Relaxed surfaces of W2NbO8 (P212121)

Miller indices refer to the conventional cell with roughly a = 7.8 Å, b = 3.8 Å, c = 20.3 Å. A slab's termination, or an adsorbate's site, needn't be the most stable one. Unless it was free, the lattice is the bulk crystal's, which may come from another functional.

A (001) slab with OH added as an adsorbate (1 H, 8 Nb, 65 O and 16 W atoms, net moment 5 μB), relaxed in r2SCAN+U with the first 28 atoms held:
90
Lattice="7.6938 0 0 0 7.8212 0 0 0 33.4434" pbc="T T F"
O 4.804 1.732 6.162
O 0.962 1.779 6.231
O 2.886 3.813 6.189
O 6.722 3.811 6.187
O 4.804 5.872 6.188
O 0.955 5.859 6.289
O 2.825 7.697 6.532
O 6.769 7.702 6.546
W 4.775 0.009 6.639
Nb 0.921 4.022 6.626
Nb 4.77 4.019 6.598
W 0.935 0.055 6.725
O 0.936 3.929 8.43
O 4.787 3.962 8.399
O 4.791 0.022 8.466
O 0.955 0.111 8.495
O 4.802 1.976 10.342
O 2.878 3.894 10.322
O 6.729 3.9 10.323
O 0.95 1.967 10.408
W 1.079 3.727 10.443
W 4.928 3.734 10.429
O 0.935 5.862 10.359
O 4.778 5.851 10.355
W 0.948 7.626 10.436
W 4.793 7.623 10.359
O 2.887 7.801 10.428
O 6.687 7.795 10.423
O 4.807 3.93 12.243
O 4.791 0.062 12.313
O 0.96 3.958 12.255
O 0.936 0.046 12.355
Nb 4.79 0.283 14.129
Nb 0.915 0.293 14.171
O 0.929 2.104 14.207
O 4.794 2.096 14.2
W 4.773 4.143 14.196
W 0.926 4.154 14.204
O 0.946 5.903 14.201
O 4.773 5.894 14.168
O 2.862 0.038 14.64
O 6.697 0.027 14.632
O 2.854 3.884 14.657
O 6.701 3.907 14.659
O 0.93 3.926 16.278
O 4.774 3.931 16.27
O 0.921 7.791 16.335
O 4.786 7.785 16.328
W 2.859 3.662 16.728
W 6.704 3.689 16.736
O 2.84 5.716 16.73
O 2.842 1.915 16.763
O 6.681 1.935 16.77
O 6.688 5.733 16.765
Nb 2.866 7.522 16.773
Nb 6.7 7.551 16.873
O 2.885 7.753 18.604
O 2.927 3.878 18.678
O 6.778 3.886 18.683
O 6.704 7.771 18.677
O 0.946 0.02 20.539
W 2.851 0.182 20.5
W 3.057 4.093 20.488
W 6.909 4.103 20.496
O 4.861 0.013 20.611
O 2.946 1.94 20.556
O 6.77 1.964 20.593
O 1.025 3.926 20.592
O 4.858 3.935 20.586
O 2.954 5.858 20.557
O 6.805 5.862 20.594
W 6.709 0.201 20.688
O 2.914 3.823 22.49
O 6.75 3.862 22.456
O 2.8 7.707 22.462
O 6.791 0.021 22.576
W 2.994 7.703 24.207
Nb 2.91 3.717 24.293
Nb 6.763 3.74 24.261
O 4.779 0.001 24.366
O 6.706 1.936 24.518
W 6.874 7.666 24.483
O 2.861 1.836 24.632
O 6.73 5.896 24.56
O 0.99 7.818 24.556
O 0.961 3.914 24.72
O 4.767 3.917 24.735
O 2.862 5.968 24.658
O 6.585 0.073 26.351
H 6.357 0.953 26.658

A (001) slab with O added as an adsorbate (8 Nb, 65 O and 16 W atoms, net moment 4 μB), relaxed in r2SCAN+U with the first 28 atoms held:
89
Lattice="7.6938 0 0 0 7.8212 0 0 0 33.4434" pbc="T T F"
O 4.804 1.732 6.162
O 0.962 1.779 6.231
O 2.886 3.813 6.189
O 6.722 3.811 6.187
O 4.804 5.872 6.188
O 0.955 5.859 6.289
O 2.825 7.697 6.532
O 6.769 7.702 6.546
W 4.775 0.009 6.639
Nb 0.921 4.022 6.626
Nb 4.77 4.019 6.598
W 0.935 0.055 6.725
O 0.936 3.929 8.43
O 4.787 3.962 8.399
O 4.791 0.022 8.466
O 0.955 0.111 8.495
O 4.802 1.976 10.342
O 2.878 3.894 10.322
O 6.729 3.9 10.323
O 0.95 1.967 10.408
W 1.079 3.727 10.443
W 4.928 3.734 10.429
O 0.935 5.862 10.359
O 4.778 5.851 10.355
W 0.948 7.626 10.436
W 4.793 7.623 10.359
O 2.887 7.801 10.428
O 6.687 7.795 10.423
O 4.808 3.929 12.243
O 4.789 0.064 12.312
O 0.96 3.956 12.256
O 0.94 0.048 12.353
Nb 4.797 0.283 14.127
Nb 0.911 0.293 14.168
O 0.939 2.102 14.209
O 4.785 2.095 14.202
W 4.776 4.144 14.199
W 0.926 4.155 14.208
O 0.947 5.904 14.199
O 4.775 5.895 14.166
O 6.698 0.033 14.619
O 2.863 0.033 14.655
O 2.856 3.891 14.665
O 6.703 3.903 14.656
O 0.934 3.932 16.282
O 4.774 3.937 16.274
O 0.93 7.787 16.335
O 4.78 7.781 16.328
W 2.862 3.658 16.737
W 6.706 3.692 16.748
O 2.84 5.733 16.735
O 6.687 5.739 16.746
O 2.835 1.909 16.781
O 6.679 1.934 16.763
Nb 2.866 7.528 16.757
Nb 6.703 7.557 16.891
O 2.921 7.761 18.632
O 2.955 3.895 18.669
O 6.793 3.887 18.674
O 6.735 7.756 18.678
O 4.862 0.03 20.549
W 3.077 0.192 20.481
O 2.987 1.948 20.512
W 3.092 4.114 20.493
W 6.945 4.105 20.503
O 1.064 0.027 20.566
O 6.843 1.961 20.57
O 1.056 3.942 20.563
O 4.888 3.943 20.571
O 2.993 5.878 20.555
O 6.844 5.873 20.561
W 6.945 0.195 20.751
O 2.926 3.818 22.439
O 6.782 3.883 22.435
O 2.925 7.773 22.431
O 6.776 0.014 22.483
W 2.971 7.718 24.211
Nb 2.925 3.729 24.265
Nb 6.783 3.794 24.263
O 4.75 0.03 24.531
O 6.716 1.954 24.502
O 1.035 0.032 24.585
O 2.862 1.882 24.581
O 6.727 5.919 24.555
O 2.863 5.968 24.564
O 0.967 3.939 24.699
O 4.763 3.939 24.696
W 6.855 7.729 24.799
O 6.746 0.013 26.482

A (001) slab with O added as an adsorbate (8 Nb, 65 O and 16 W atoms, net moment 4 μB), relaxed in r2SCAN+U with the first 28 atoms held:
89
Lattice="7.6938 0 0 0 7.8212 0 0 0 33.4434" pbc="T T F"
O 4.804 1.732 6.162
O 0.962 1.779 6.231
O 2.886 3.813 6.189
O 6.722 3.811 6.187
O 4.804 5.872 6.188
O 0.955 5.859 6.289
O 2.825 7.697 6.532
O 6.769 7.702 6.546
W 4.775 0.009 6.639
Nb 0.921 4.022 6.626
Nb 4.77 4.019 6.598
W 0.935 0.055 6.725
O 0.936 3.929 8.43
O 4.787 3.962 8.399
O 4.791 0.022 8.466
O 0.955 0.111 8.495
O 4.802 1.976 10.342
O 2.878 3.894 10.322
O 6.729 3.9 10.323
O 0.95 1.967 10.408
W 1.079 3.727 10.443
W 4.928 3.734 10.429
O 0.935 5.862 10.359
O 4.778 5.851 10.355
W 0.948 7.626 10.436
W 4.793 7.623 10.359
O 2.887 7.801 10.428
O 6.687 7.795 10.423
O 4.807 3.929 12.243
O 4.789 0.064 12.312
O 0.959 3.956 12.256
O 0.941 0.048 12.353
Nb 4.799 0.283 14.126
Nb 0.913 0.293 14.168
O 0.938 2.102 14.209
O 4.782 2.094 14.202
W 4.77 4.144 14.199
W 0.92 4.155 14.207
O 0.944 5.904 14.199
O 4.773 5.895 14.168
O 6.699 0.034 14.617
O 2.865 0.032 14.654
O 2.851 3.891 14.663
O 6.698 3.9 14.654
O 0.926 3.93 16.281
O 4.766 3.933 16.273
O 0.934 7.784 16.331
O 4.783 7.781 16.333
W 2.849 3.654 16.734
W 6.694 3.691 16.747
O 2.845 5.73 16.73
O 6.688 5.736 16.74
O 2.842 1.906 16.78
O 6.684 1.932 16.765
Nb 2.874 7.524 16.754
Nb 6.711 7.554 16.891
O 2.869 7.755 18.631
O 2.885 3.899 18.667
O 6.729 3.892 18.675
O 6.73 7.746 18.677
O 0.954 0.036 20.549
W 2.73 0.191 20.48
O 2.873 1.946 20.506
W 3.008 4.117 20.491
W 6.863 4.103 20.507
O 4.754 0.016 20.568
O 6.705 1.958 20.568
O 0.975 3.936 20.566
O 4.806 3.956 20.57
O 2.89 5.882 20.555
O 6.757 5.873 20.574
W 6.554 0.192 20.756
O 2.859 3.816 22.437
O 6.709 3.873 22.438
O 2.868 7.779 22.433
O 6.706 0.017 22.491
W 2.909 7.711 24.212
Nb 2.867 3.724 24.263
Nb 6.725 3.787 24.267
O 4.688 0.023 24.546
O 6.654 1.947 24.513
O 2.801 5.957 24.546
O 0.981 0.025 24.593
O 2.801 1.878 24.575
O 6.666 5.916 24.553
O 0.903 3.935 24.7
O 4.7 3.937 24.699
W 6.795 7.723 24.803
O 6.694 -0.001 26.487

A (001) slab (8 Nb, 64 O and 16 W atoms, net moment 2 μB), relaxed in r2SCAN+U with the first 28 atoms held:
88
Lattice="7.6938 0 0 0 7.8212 0 0 0 33.4434" pbc="T T F"
O 4.804 1.732 6.162
O 0.962 1.779 6.231
O 2.886 3.813 6.189
O 6.722 3.811 6.187
O 4.804 5.872 6.188
O 0.955 5.859 6.289
O 2.825 7.697 6.532
O 6.769 7.702 6.546
W 4.775 0.009 6.639
Nb 0.921 4.022 6.626
Nb 4.77 4.019 6.598
W 0.935 0.055 6.725
O 0.936 3.929 8.43
O 4.787 3.962 8.399
O 4.791 0.022 8.466
O 0.955 0.111 8.495
O 4.802 1.976 10.342
O 2.878 3.894 10.322
O 6.729 3.9 10.323
O 0.95 1.967 10.408
W 1.079 3.727 10.443
W 4.928 3.734 10.429
O 0.935 5.862 10.359
O 4.778 5.851 10.355
W 0.948 7.626 10.436
W 4.793 7.623 10.359
O 2.887 7.801 10.428
O 6.687 7.795 10.423
O 4.808 3.93 12.244
O 4.789 0.062 12.311
O 0.961 3.958 12.256
O 0.938 0.045 12.351
Nb 4.786 0.284 14.126
Nb 0.923 0.296 14.167
O 0.942 2.104 14.204
O 4.784 2.096 14.199
W 4.778 4.142 14.2
W 0.925 4.154 14.208
O 0.939 5.903 14.2
O 4.785 5.893 14.17
O 2.864 0.033 14.636
O 6.698 0.036 14.627
O 2.856 3.895 14.664
O 6.704 3.891 14.663
O 0.93 3.926 16.284
O 4.778 3.929 16.276
O 0.925 7.792 16.32
O 4.785 7.786 16.325
W 2.86 3.67 16.734
O 2.842 5.724 16.735
O 6.689 5.726 16.731
O 2.844 1.922 16.766
O 6.683 1.925 16.78
W 6.705 3.678 16.75
Nb 2.865 7.529 16.779
Nb 6.704 7.537 16.833
O 6.734 7.734 18.647
O 2.851 7.768 18.605
O 2.92 3.897 18.687
O 6.772 3.897 18.688
W 2.853 0.196 20.507
O 6.746 1.951 20.532
W 3.04 4.111 20.499
W 6.898 4.07 20.517
O 4.853 7.806 20.532
O 0.931 0.021 20.567
W 6.7 0.179 20.615
O 2.939 1.953 20.568
O 1.019 3.906 20.604
O 4.841 3.944 20.602
O 6.801 5.831 20.617
O 2.929 5.876 20.579
O 6.684 0.004 22.503
O 6.753 3.766 22.477
O 2.903 3.885 22.508
O 2.872 7.786 22.51
Nb 6.76 3.578 24.29
Nb 2.907 3.968 24.312
W 6.929 7.499 24.325
W 3.039 7.799 24.257
O 6.745 1.774 24.546
O 4.81 7.678 24.511
O 2.879 1.719 24.684
O 0.964 3.79 24.743
O 4.772 3.773 24.742
O 2.874 5.849 24.66
O 6.692 5.762 24.682
O 1.005 7.68 24.678

A (001) slab with O2H added as an adsorbate (1 H, 8 Nb, 66 O and 16 W atoms, net moment 5 μB), relaxed in r2SCAN+U with the first 28 atoms held:
91
Lattice="7.6938 0 0 0 7.8212 0 0 0 33.4434" pbc="T T F"
O 4.804 1.732 6.162
O 0.962 1.779 6.231
O 2.886 3.813 6.189
O 6.722 3.811 6.187
O 4.804 5.872 6.188
O 0.955 5.859 6.289
O 2.825 7.697 6.532
O 6.769 7.702 6.546
W 4.775 0.009 6.639
Nb 0.921 4.022 6.626
Nb 4.77 4.019 6.598
W 0.935 0.055 6.725
O 0.936 3.929 8.43
O 4.787 3.962 8.399
O 4.791 0.022 8.466
O 0.955 0.111 8.495
O 4.802 1.976 10.342
O 2.878 3.894 10.322
O 6.729 3.9 10.323
O 0.95 1.967 10.408
W 1.079 3.727 10.443
W 4.928 3.734 10.429
O 0.935 5.862 10.359
O 4.778 5.851 10.355
W 0.948 7.626 10.436
W 4.793 7.623 10.359
O 2.887 7.801 10.428
O 6.687 7.795 10.423
O 4.808 3.929 12.243
O 4.79 0.062 12.312
O 0.961 3.957 12.256
O 0.936 0.046 12.353
Nb 4.789 0.283 14.128
Nb 0.918 0.293 14.17
O 0.932 2.103 14.208
O 4.791 2.096 14.201
W 4.774 4.142 14.197
W 0.927 4.154 14.206
O 0.943 5.903 14.2
O 4.777 5.893 14.169
O 2.863 0.036 14.638
O 6.697 0.029 14.631
O 2.855 3.888 14.658
O 6.703 3.904 14.662
O 0.931 3.927 16.281
O 4.775 3.93 16.273
O 0.924 7.79 16.33
O 4.785 7.785 16.327
W 2.859 3.663 16.732
W 6.704 3.687 16.74
O 2.842 5.718 16.733
O 2.843 1.915 16.76
O 6.684 1.933 16.768
O 6.689 5.732 16.76
Nb 2.866 7.523 16.774
Nb 6.701 7.548 16.861
O 2.876 7.759 18.605
O 2.923 3.876 18.681
O 6.772 3.885 18.686
O 6.713 7.77 18.666
O 0.948 0.016 20.544
W 2.852 0.184 20.501
W 3.049 4.095 20.493
W 6.899 4.102 20.502
O 4.852 0.025 20.582
O 2.932 1.943 20.56
O 6.776 1.967 20.594
O 1.018 3.934 20.596
O 4.852 3.928 20.592
O 2.956 5.86 20.553
O 6.792 5.862 20.585
W 6.707 0.202 20.667
O 6.766 0.004 22.546
O 2.904 3.832 22.489
O 6.745 3.877 22.473
O 2.832 7.709 22.462
W 2.981 7.707 24.214
Nb 2.902 3.722 24.295
Nb 6.751 3.753 24.278
O 4.769 0.011 24.411
O 0.983 0.011 24.516
O 6.668 1.929 24.518
W 6.857 7.704 24.453
O 2.85 1.849 24.624
O 6.72 5.928 24.563
O 0.94 3.912 24.725
O 4.75 3.934 24.737
O 2.847 5.971 24.659
O 6.648 0.149 26.378
O 7.209 6.894 27.156
H 7.049 7.25 28.04

A (001) slab with O2H added as an adsorbate (1 H, 8 Nb, 66 O and 16 W atoms, net moment 5 μB), relaxed in r2SCAN+U with the first 28 atoms held:
91
Lattice="7.6938 0 0 0 7.8212 0 0 0 33.4434" pbc="T T F"
O 4.804 1.732 6.162
O 0.962 1.779 6.231
O 2.886 3.813 6.189
O 6.722 3.811 6.187
O 4.804 5.872 6.188
O 0.955 5.859 6.289
O 2.825 7.697 6.532
O 6.769 7.702 6.546
W 4.775 0.009 6.639
Nb 0.921 4.022 6.626
Nb 4.77 4.019 6.598
W 0.935 0.055 6.725
O 0.936 3.929 8.43
O 4.787 3.962 8.399
O 4.791 0.022 8.466
O 0.955 0.111 8.495
O 4.802 1.976 10.342
O 2.878 3.894 10.322
O 6.729 3.9 10.323
O 0.95 1.967 10.408
W 1.079 3.727 10.443
W 4.928 3.734 10.429
O 0.935 5.862 10.359
O 4.778 5.851 10.355
W 0.948 7.626 10.436
W 4.793 7.623 10.359
O 2.887 7.801 10.428
O 6.687 7.795 10.423
O 4.807 3.93 12.243
O 4.792 0.061 12.312
O 0.961 3.957 12.255
O 0.939 0.047 12.354
Nb 4.795 0.283 14.128
Nb 0.923 0.293 14.171
O 0.935 2.104 14.208
O 4.8 2.096 14.199
W 4.777 4.143 14.196
W 0.931 4.155 14.205
O 0.953 5.903 14.2
O 4.775 5.894 14.168
O 2.868 0.038 14.64
O 6.703 0.023 14.631
O 2.86 3.885 14.658
O 6.707 3.911 14.657
O 0.935 3.928 16.279
O 4.779 3.93 16.27
O 0.93 7.788 16.335
O 4.791 7.784 16.324
W 2.864 3.662 16.729
W 6.708 3.684 16.736
O 2.846 5.717 16.734
O 2.848 1.913 16.762
O 6.689 1.93 16.752
O 6.691 5.732 16.77
Nb 2.873 7.522 16.774
Nb 6.706 7.549 16.863
O 2.904 7.756 18.606
O 2.935 3.876 18.679
O 6.781 3.865 18.679
O 6.708 7.788 18.667
O 0.965 0.019 20.525
W 2.869 0.181 20.503
W 3.061 4.093 20.49
W 6.915 4.106 20.494
O 4.87 0.017 20.617
O 2.952 1.94 20.562
O 6.786 1.962 20.605
O 1.031 3.931 20.585
O 4.863 3.931 20.585
O 2.966 5.859 20.559
O 6.811 5.867 20.554
W 6.726 0.199 20.668
O 6.753 3.897 22.441
O 2.91 3.823 22.49
O 2.803 7.708 22.469
O 6.834 7.805 22.558
W 3.028 7.707 24.211
Nb 2.901 3.715 24.294
Nb 6.745 3.722 24.251
O 6.71 1.917 24.408
W 6.907 7.651 24.449
O 4.81 7.817 24.356
O 6.732 5.886 24.52
O 1.014 0 24.611
O 2.883 1.827 24.633
O 0.971 3.896 24.717
O 4.779 3.907 24.722
O 2.879 5.973 24.668
O 6.545 0.255 26.327
O 7.337 7.074 27.011
H 0.491 7.537 27.1

A (001) slab with O2H added as an adsorbate (1 H, 8 Nb, 66 O and 16 W atoms, net moment 5 μB), relaxed in r2SCAN+U with the first 28 atoms held:
91
Lattice="7.6938 0 0 0 7.8212 0 0 0 33.4434" pbc="T T F"
O 4.804 1.732 6.162
O 0.962 1.779 6.231
O 2.886 3.813 6.189
O 6.722 3.811 6.187
O 4.804 5.872 6.188
O 0.955 5.859 6.289
O 2.825 7.697 6.532
O 6.769 7.702 6.546
W 4.775 0.009 6.639
Nb 0.921 4.022 6.626
Nb 4.77 4.019 6.598
W 0.935 0.055 6.725
O 0.936 3.929 8.43
O 4.787 3.962 8.399
O 4.791 0.022 8.466
O 0.955 0.111 8.495
O 4.802 1.976 10.342
O 2.878 3.894 10.322
O 6.729 3.9 10.323
O 0.95 1.967 10.408
W 1.079 3.727 10.443
W 4.928 3.734 10.429
O 0.935 5.862 10.359
O 4.778 5.851 10.355
W 0.948 7.626 10.436
W 4.793 7.623 10.359
O 2.887 7.801 10.428
O 6.687 7.795 10.423
O 4.808 3.93 12.243
O 4.79 0.062 12.313
O 0.961 3.958 12.256
O 0.937 0.046 12.353
Nb 4.789 0.283 14.128
Nb 0.917 0.295 14.169
O 0.93 2.104 14.205
O 4.793 2.096 14.2
W 4.774 4.143 14.197
W 0.928 4.155 14.206
O 0.947 5.904 14.199
O 4.774 5.894 14.17
O 2.863 0.04 14.639
O 6.696 0.027 14.631
O 2.855 3.885 14.66
O 6.703 3.907 14.66
O 0.932 3.928 16.281
O 4.776 3.931 16.272
O 0.923 7.791 16.324
O 4.785 7.787 16.333
W 2.861 3.665 16.732
W 6.705 3.687 16.74
O 2.842 5.719 16.729
O 2.842 1.916 16.767
O 6.682 1.933 16.764
O 6.688 5.733 16.761
Nb 2.863 7.524 16.775
Nb 6.704 7.549 16.86
O 2.847 7.753 18.606
O 2.935 3.885 18.681
O 6.775 3.88 18.684
O 6.738 7.775 18.664
O 4.85 0.036 20.533
W 2.852 0.188 20.503
W 3.058 4.1 20.494
W 6.909 4.106 20.501
O 0.943 0.014 20.59
O 2.917 1.947 20.555
O 6.783 1.968 20.597
O 1.026 3.944 20.587
O 4.859 3.926 20.595
O 2.962 5.865 20.561
O 6.791 5.865 20.576
W 6.705 0.204 20.665
O 2.915 3.832 22.491
O 6.771 3.887 22.463
O 2.917 7.721 22.466
O 6.655 7.817 22.547
W 2.736 7.723 24.216
Nb 2.93 3.731 24.298
Nb 6.786 3.762 24.273
O 0.941 0.029 24.371
W 6.561 7.705 24.449
O 6.663 1.947 24.499
O 6.684 5.93 24.544
O 4.739 0.027 24.553
O 2.862 1.859 24.646
O 0.95 3.927 24.735
O 4.757 3.943 24.737
O 2.848 5.989 24.662
O 6.844 0.106 26.365
O 0.025 6.979 26.993
H 0.226 7.467 27.805

A (001) slab with O2H added as an adsorbate (1 H, 8 Nb, 66 O and 16 W atoms, net moment 5 μB), relaxed in r2SCAN+U with the first 28 atoms held:
91
Lattice="7.6938 0 0 0 7.8212 0 0 0 33.4434" pbc="T T F"
O 4.804 1.732 6.162
O 0.962 1.779 6.231
O 2.886 3.813 6.189
O 6.722 3.811 6.187
O 4.804 5.872 6.188
O 0.955 5.859 6.289
O 2.825 7.697 6.532
O 6.769 7.702 6.546
W 4.775 0.009 6.639
Nb 0.921 4.022 6.626
Nb 4.77 4.019 6.598
W 0.935 0.055 6.725
O 0.936 3.929 8.43
O 4.787 3.962 8.399
O 4.791 0.022 8.466
O 0.955 0.111 8.495
O 4.802 1.976 10.342
O 2.878 3.894 10.322
O 6.729 3.9 10.323
O 0.95 1.967 10.408
W 1.079 3.727 10.443
W 4.928 3.734 10.429
O 0.935 5.862 10.359
O 4.778 5.851 10.355
W 0.948 7.626 10.436
W 4.793 7.623 10.359
O 2.887 7.801 10.428
O 6.687 7.795 10.423
O 4.808 3.929 12.243
O 4.79 0.061 12.313
O 0.961 3.957 12.255
O 0.937 0.045 12.354
Nb 4.791 0.282 14.128
Nb 0.919 0.293 14.17
O 0.935 2.102 14.206
O 4.792 2.095 14.2
W 4.775 4.141 14.198
W 0.927 4.153 14.206
O 0.945 5.902 14.201
O 4.779 5.892 14.169
O 2.865 0.034 14.639
O 6.699 0.029 14.63
O 2.856 3.886 14.659
O 6.703 3.901 14.661
O 0.932 3.925 16.281
O 4.776 3.929 16.272
O 0.925 7.789 16.331
O 4.787 7.783 16.326
W 2.86 3.661 16.731
W 6.705 3.685 16.74
O 2.843 5.716 16.733
O 2.845 1.913 16.762
O 6.684 1.932 16.772
O 6.69 5.73 16.756
Nb 2.868 7.521 16.774
Nb 6.704 7.546 16.862
O 2.881 7.755 18.605
O 2.925 3.876 18.682
O 6.776 3.889 18.686
O 6.712 7.761 18.667
O 0.951 0.016 20.54
W 2.851 0.182 20.501
W 3.053 4.093 20.493
W 6.905 4.1 20.503
O 4.857 0.02 20.588
O 2.938 1.941 20.559
O 6.775 1.965 20.586
O 1.021 3.929 20.599
O 4.855 3.929 20.592
O 2.956 5.858 20.556
O 6.799 5.859 20.594
W 6.707 0.2 20.669
O 6.774 0.011 22.547
O 2.909 3.83 22.491
O 6.745 3.865 22.472
O 2.828 7.712 22.464
W 2.981 7.708 24.215
Nb 2.904 3.723 24.296
Nb 6.753 3.753 24.279
O 4.769 0.016 24.409
O 0.985 0.009 24.526
O 6.673 1.928 24.529
O 6.716 5.93 24.549
W 6.858 7.707 24.458
O 2.85 1.852 24.629
O 0.939 3.919 24.724
O 4.752 3.934 24.739
O 2.851 5.973 24.659
O 6.645 0.122 26.384
O 7.212 6.87 27.157
H 6.948 7.165 28.038

A (001) slab (8 Nb, 64 O and 16 W atoms, net moment 4 μB), relaxed in r2SCAN+U with the first 28 atoms held:
88
Lattice="7.6938 0 0 0 7.8212 0 0 0 33.4434" pbc="T T F"
O 4.804 1.732 6.162
O 0.962 1.779 6.231
O 2.886 3.813 6.189
O 6.722 3.811 6.187
O 4.804 5.872 6.188
O 0.955 5.859 6.289
O 2.825 7.697 6.532
O 6.769 7.702 6.546
W 4.775 0.009 6.639
Nb 0.921 4.022 6.626
Nb 4.77 4.019 6.598
W 0.935 0.055 6.725
O 0.936 3.929 8.43
O 4.787 3.962 8.399
O 4.791 0.022 8.466
O 0.955 0.111 8.495
O 4.802 1.976 10.342
O 2.878 3.894 10.322
O 6.729 3.9 10.323
O 0.95 1.967 10.408
W 1.079 3.727 10.443
W 4.928 3.734 10.429
O 0.935 5.862 10.359
O 4.778 5.851 10.355
W 0.948 7.626 10.436
W 4.793 7.623 10.359
O 2.887 7.801 10.428
O 6.687 7.795 10.423
O 4.808 3.93 12.244
O 4.79 0.061 12.31
O 0.962 3.958 12.256
O 0.937 0.045 12.351
Nb 4.785 0.284 14.125
Nb 0.927 0.296 14.166
O 0.941 2.105 14.205
O 4.788 2.097 14.198
W 4.777 4.142 14.201
W 0.929 4.154 14.209
O 0.937 5.903 14.201
O 4.79 5.893 14.17
O 2.865 0.03 14.626
O 6.699 0.035 14.63
O 2.858 3.896 14.662
O 6.705 3.893 14.671
O 0.933 3.925 16.286
O 4.779 3.927 16.278
O 0.926 7.791 16.319
O 4.786 7.787 16.318
O 2.846 1.919 16.747
W 2.862 3.668 16.74
W 6.708 3.68 16.748
O 2.844 5.716 16.742
O 6.69 5.725 16.748
O 6.687 1.929 16.778
Nb 2.866 7.526 16.78
Nb 6.703 7.537 16.823
O 2.869 7.774 18.595
O 6.718 7.759 18.637
O 2.923 3.864 18.69
O 6.77 3.892 18.703
O 0.945 0.02 20.518
O 4.84 0.023 20.524
W 2.862 0.194 20.51
W 3.041 4.095 20.505
W 6.888 4.088 20.519
O 2.943 5.857 20.539
W 6.713 0.198 20.589
O 2.923 1.956 20.585
O 6.762 1.968 20.59
O 1.006 3.924 20.624
O 4.849 3.927 20.623
O 6.784 5.847 20.605
O 2.905 3.89 22.515
O 6.752 3.86 22.547
O 2.857 7.712 22.452
O 6.723 7.8 22.481
W 2.882 7.763 24.222
Nb 2.918 3.797 24.321
Nb 6.762 3.801 24.349
W 6.736 7.81 24.309
O 0.992 0.12 24.421
O 4.741 0.117 24.4
O 2.862 1.961 24.656
O 2.855 6.037 24.71
O 6.708 1.946 24.756
O 0.93 4.005 24.764
O 4.788 4.007 24.76
O 6.706 6.084 24.782
